Relaxed structures from a DFT study of Cp adsorbed on Ni(111)

They can include metastable forms and reference structures, such as a clean host or a free molecule. Learned potentials proposed many of the starting structures, and made any amorphous part.

A slab (C5H5Ni64, net moment 38.7 μB), relaxed in rev-vdW-DF2 with the first 32 atoms held:
74
Lattice="9.8909 0 0 -4.9455 8.5658 0 0 0 22.5" pbc="T T F"
Ni 0 0 6
Ni 2.473 0 6
Ni 4.946 0 6
Ni 7.418 0 6
Ni -1.236 2.141 6
Ni 1.236 2.141 6
Ni 3.709 2.141 6
Ni 6.182 2.141 6
Ni -2.473 4.283 6
Ni 0 4.283 6
Ni 2.473 4.283 6
Ni 4.946 4.283 6
Ni -3.709 6.424 6
Ni -1.236 6.424 6
Ni 1.236 6.424 6
Ni 3.709 6.424 6
Ni 0 1.428 8.019
Ni 2.473 1.428 8.019
Ni 4.946 1.428 8.019
Ni 7.418 1.428 8.019
Ni -1.236 3.569 8.019
Ni 1.236 3.569 8.019
Ni 3.709 3.569 8.019
Ni 6.182 3.569 8.019
Ni -2.473 5.71 8.019
Ni 0 5.71 8.019
Ni 2.473 5.71 8.019
Ni 4.946 5.71 8.019
Ni -3.709 7.852 8.019
Ni -1.236 7.852 8.019
Ni 1.236 7.852 8.019
Ni 3.709 7.852 8.019
Ni 1.245 0.709 10.023
Ni 3.715 0.718 10.029
Ni 6.185 0.708 10.018
Ni 8.662 0.709 10.021
Ni 0.011 2.854 10.023
Ni 2.484 2.866 10.037
Ni 4.95 2.87 10.043
Ni 7.425 2.853 10.021
Ni -1.23 4.996 10.023
Ni 1.257 4.991 10.037
Ni 6.171 4.985 10.048
Ni -2.479 7.128 10.035
Ni 0.012 7.131 10.028
Ni 2.493 7.123 10.044
Ni 4.937 7.122 10.048
Ni 3.718 4.995 10.061
Ni 0.016 0.024 12.01
Ni 7.419 0.025 12.006
Ni -1.221 2.14 12.025
Ni 1.238 2.128 12.014
Ni 3.722 2.112 12.018
Ni 6.214 2.116 12.007
Ni -2.435 4.269 12.011
Ni -0.004 4.277 12.014
Ni -3.687 6.427 12.028
Ni -1.228 6.423 12.024
Ni 1.222 6.438 12.017
Ni -2.463 8.562 12.025
Ni 0.005 8.561 12.024
Ni 2.453 4.264 12.111
Ni 4.992 4.242 12.157
Ni 3.704 6.469 12.158
C 4.184 3.897 14.062
C 2.84 4.481 14.051
C 5.153 4.963 14.076
C 3.01 5.936 14.062
C 4.42 6.238 14.075
H 4.384 2.884 14.419
H 2.237 6.618 14.422
H 6.165 4.865 14.471
H 4.844 7.162 14.472
H 1.997 3.997 14.552

A slab (C5H5Ni64, net moment 38.7 μB), relaxed in rev-vdW-DF2 with the first 32 atoms held:
74
Lattice="9.8909 0 0 -4.9455 8.5658 0 0 0 22.5" pbc="T T F"
Ni 0 0 6
Ni 2.473 0 6
Ni 4.946 0 6
Ni 7.418 0 6
Ni -1.236 2.141 6
Ni 1.236 2.141 6
Ni 3.709 2.141 6
Ni 6.182 2.141 6
Ni -2.473 4.283 6
Ni 0 4.283 6
Ni 2.473 4.283 6
Ni 4.946 4.283 6
Ni -3.709 6.424 6
Ni -1.236 6.424 6
Ni 1.236 6.424 6
Ni 3.709 6.424 6
Ni 0 1.428 8.019
Ni 2.473 1.428 8.019
Ni 4.946 1.428 8.019
Ni 7.418 1.428 8.019
Ni -1.236 3.569 8.019
Ni 1.236 3.569 8.019
Ni 3.709 3.569 8.019
Ni 6.182 3.569 8.019
Ni -2.473 5.71 8.019
Ni 0 5.71 8.019
Ni 2.473 5.71 8.019
Ni 4.946 5.71 8.019
Ni -3.709 7.852 8.019
Ni -1.236 7.852 8.019
Ni 1.236 7.852 8.019
Ni 3.709 7.852 8.019
Ni 1.244 0.709 10.021
Ni 3.718 0.708 10.024
Ni 6.188 0.718 10.029
Ni 8.657 0.709 10.019
Ni 0.007 2.852 10.021
Ni 2.484 2.854 10.023
Ni 4.956 2.865 10.036
Ni 7.423 2.872 10.045
Ni -1.248 4.985 10.048
Ni 1.243 4.996 10.023
Ni 3.729 4.991 10.037
Ni -2.482 7.122 10.049
Ni -0.006 7.127 10.035
Ni 2.486 7.131 10.03
Ni 4.964 7.124 10.041
Ni 6.19 4.995 10.06
Ni 0 0.026 12.005
Ni 2.489 0.022 12.011
Ni -1.205 2.118 12.009
Ni 1.252 2.139 12.025
Ni 3.711 2.126 12.014
Ni 6.195 2.111 12.016
Ni 0.038 4.269 12.01
Ni 2.468 4.276 12.013
Ni -1.212 6.426 12.027
Ni 1.246 6.422 12.024
Ni 3.697 6.437 12.021
Ni 0.01 8.561 12.026
Ni 2.478 8.561 12.024
Ni 4.926 4.258 12.108
Ni -2.426 4.246 12.165
Ni -3.716 6.468 12.15
C 5.316 4.435 14.049
C 5.419 5.896 14.047
C 6.686 3.912 14.072
C -2.287 5.023 14.081
C -3.077 6.263 14.075
H 6.931 2.914 14.44
H 4.611 6.544 14.394
H 4.493 3.916 14.548
H -1.27 4.973 14.473
H -2.7 7.204 14.478
